Relaxed structures: Pnma GdAlO3(100) on Pm-3m BaSnO3(110)

2 cells of GdAlO3(100) on 3 of BaSnO3(110), with [010] along [1-11]; the film is strained by −3.1% and −3.5% in the plane and +3.3% along its normal. The learned potential PET-MAD placed the film on the substrate, for up to three pairs of terminations. DFT then relaxed up to 6 Å on each side of the interface, with the rest of the substrate held and the rest of the film rigid, and the same atoms of each slab alone.

The strained slab of Pnma GdAlO3(100) alone (28 Al, 28 Gd and 84 O atoms), relaxed in r2SCAN+rVV10:
140
Lattice="4.1233 5.8312 0 -8.2465 5.8312 0 0 0 32" pbc="T T F"
O -1.085 2.469 6.855
O -5.208 5.385 6.855
O 1.107 5.57 6.856
O -3.016 8.485 6.856
Gd 0.757 3.491 7.386
Gd -3.365 6.406 7.385
O -1.274 4.929 7.613
O -5.398 7.845 7.613
O 0.42 8.104 7.557
O -3.703 11.019 7.558
Al -2.289 3.372 7.865
Al -6.412 6.288 7.865
Al -0.145 6.404 7.866
Al -4.269 9.319 7.866
Gd 2.774 6.439 8.044
Gd -1.349 9.355 8.044
O 0.729 1.65 8.918
O 2.483 4.132 8.918
O -3.394 4.566 8.917
O -1.64 7.048 8.918
O -1.669 2.711 9.447
O -5.792 5.626 9.447
O 0.686 6.039 9.448
O -3.438 8.955 9.448
Gd -1.422 5.033 10.179
Gd -5.546 7.949 10.179
O 3.094 6.213 10.427
O -1.029 9.128 10.427
Al -0.298 2.045 10.526
Al -4.421 4.96 10.526
Al 1.77 4.969 10.527
Al -2.353 7.885 10.527
O 0.428 3.725 10.608
O -3.695 6.641 10.608
Gd 0.784 7.847 10.885
Gd -3.34 10.763 10.885
O -3.038 4.351 11.67
O -1.316 6.785 11.672
O -7.162 7.267 11.67
O -5.44 9.7 11.672
O -1.32 2.416 12.142
O -5.443 5.331 12.142
O 1.077 5.808 12.145
O -3.046 8.724 12.145
Gd 0.792 3.465 12.946
Gd -3.331 6.381 12.946
O 0.39 8.132 13.163
O -3.733 11.048 13.163
Al -2.362 3.509 13.274
Al -6.485 6.425 13.274
Al -0.3 6.425 13.273
Al -4.423 9.34 13.273
O -0.989 4.716 13.383
O -5.113 7.632 13.383
Gd 2.733 6.469 13.598
Gd -1.391 9.385 13.598
O 0.702 1.719 14.399
O 2.427 4.137 14.396
O -3.422 4.634 14.399
O -1.696 7.052 14.396
O -1.697 2.679 14.875
O -5.821 5.594 14.875
O 0.702 6.092 14.873
O -3.421 9.007 14.873
Gd -1.392 5.011 15.675
Gd -5.515 7.927 15.675
O 3.134 6.175 15.889
O -0.99 9.09 15.889
Al -0.3 2.052 15.998
Al -4.424 4.968 15.998
Al 1.761 4.967 15.998
Al -2.362 7.883 15.998
O 0.389 3.76 16.11
O -3.734 6.675 16.11
Gd 0.792 7.838 16.327
Gd -3.331 10.754 16.327
O -3.027 4.34 17.124
O -1.302 6.759 17.127
O -7.15 7.256 17.124
O -5.426 9.674 17.127
O -1.303 2.385 17.599
O -5.426 5.301 17.599
O 1.098 5.797 17.603
O -3.026 8.713 17.603
Gd 0.792 3.465 18.4
Gd -3.331 6.381 18.4
O 0.39 8.132 18.617
O -3.733 11.048 18.617
Al -2.362 3.509 18.728
Al -6.485 6.425 18.728
Al -0.3 6.425 18.728
Al -4.423 9.34 18.728
O -0.989 4.716 18.838
O -5.113 7.632 18.838
Gd 2.733 6.469 19.052
Gd -1.391 9.385 19.052
O 0.707 1.722 19.823
O 2.411 4.125 19.822
O -3.416 4.638 19.823
O -1.712 7.04 19.822
O -1.707 2.662 20.326
O -5.83 5.578 20.326
O 0.714 6.087 20.323
O -3.409 9.002 20.323
Gd -1.385 5.004 21.076
Gd -5.508 7.919 21.076
O 3.127 6.186 21.342
O -0.996 9.101 21.342
Al -0.301 2.062 21.454
Al -4.425 4.978 21.454
Al 1.75 4.963 21.453
Al -2.373 7.879 21.453
O 0.388 3.75 21.576
O -3.735 6.666 21.576
Gd 0.826 7.814 21.802
Gd -3.297 10.729 21.802
O -3.016 4.319 22.492
O -1.284 6.771 22.492
O -7.14 7.234 22.492
O -5.407 9.686 22.492
O -1.327 2.414 23.068
O -5.45 5.33 23.068
O 1.077 5.811 23.069
O -3.046 8.727 23.069
Gd 0.749 3.498 23.925
Gd -3.374 6.413 23.925
Al -2.42 3.649 24.082
Al -0.453 6.431 24.081
Al -6.543 6.565 24.082
Al -4.576 9.347 24.081
O 0.606 7.97 24.263
O -3.517 10.886 24.263
O -0.993 4.727 24.4
O -5.116 7.643 24.4
Gd 2.831 6.398 24.514
Gd -1.292 9.314 24.514
O 0.489 1.654 25.086
O 2.4 4.355 25.087
O -3.634 4.57 25.086
O -1.723 7.27 25.087
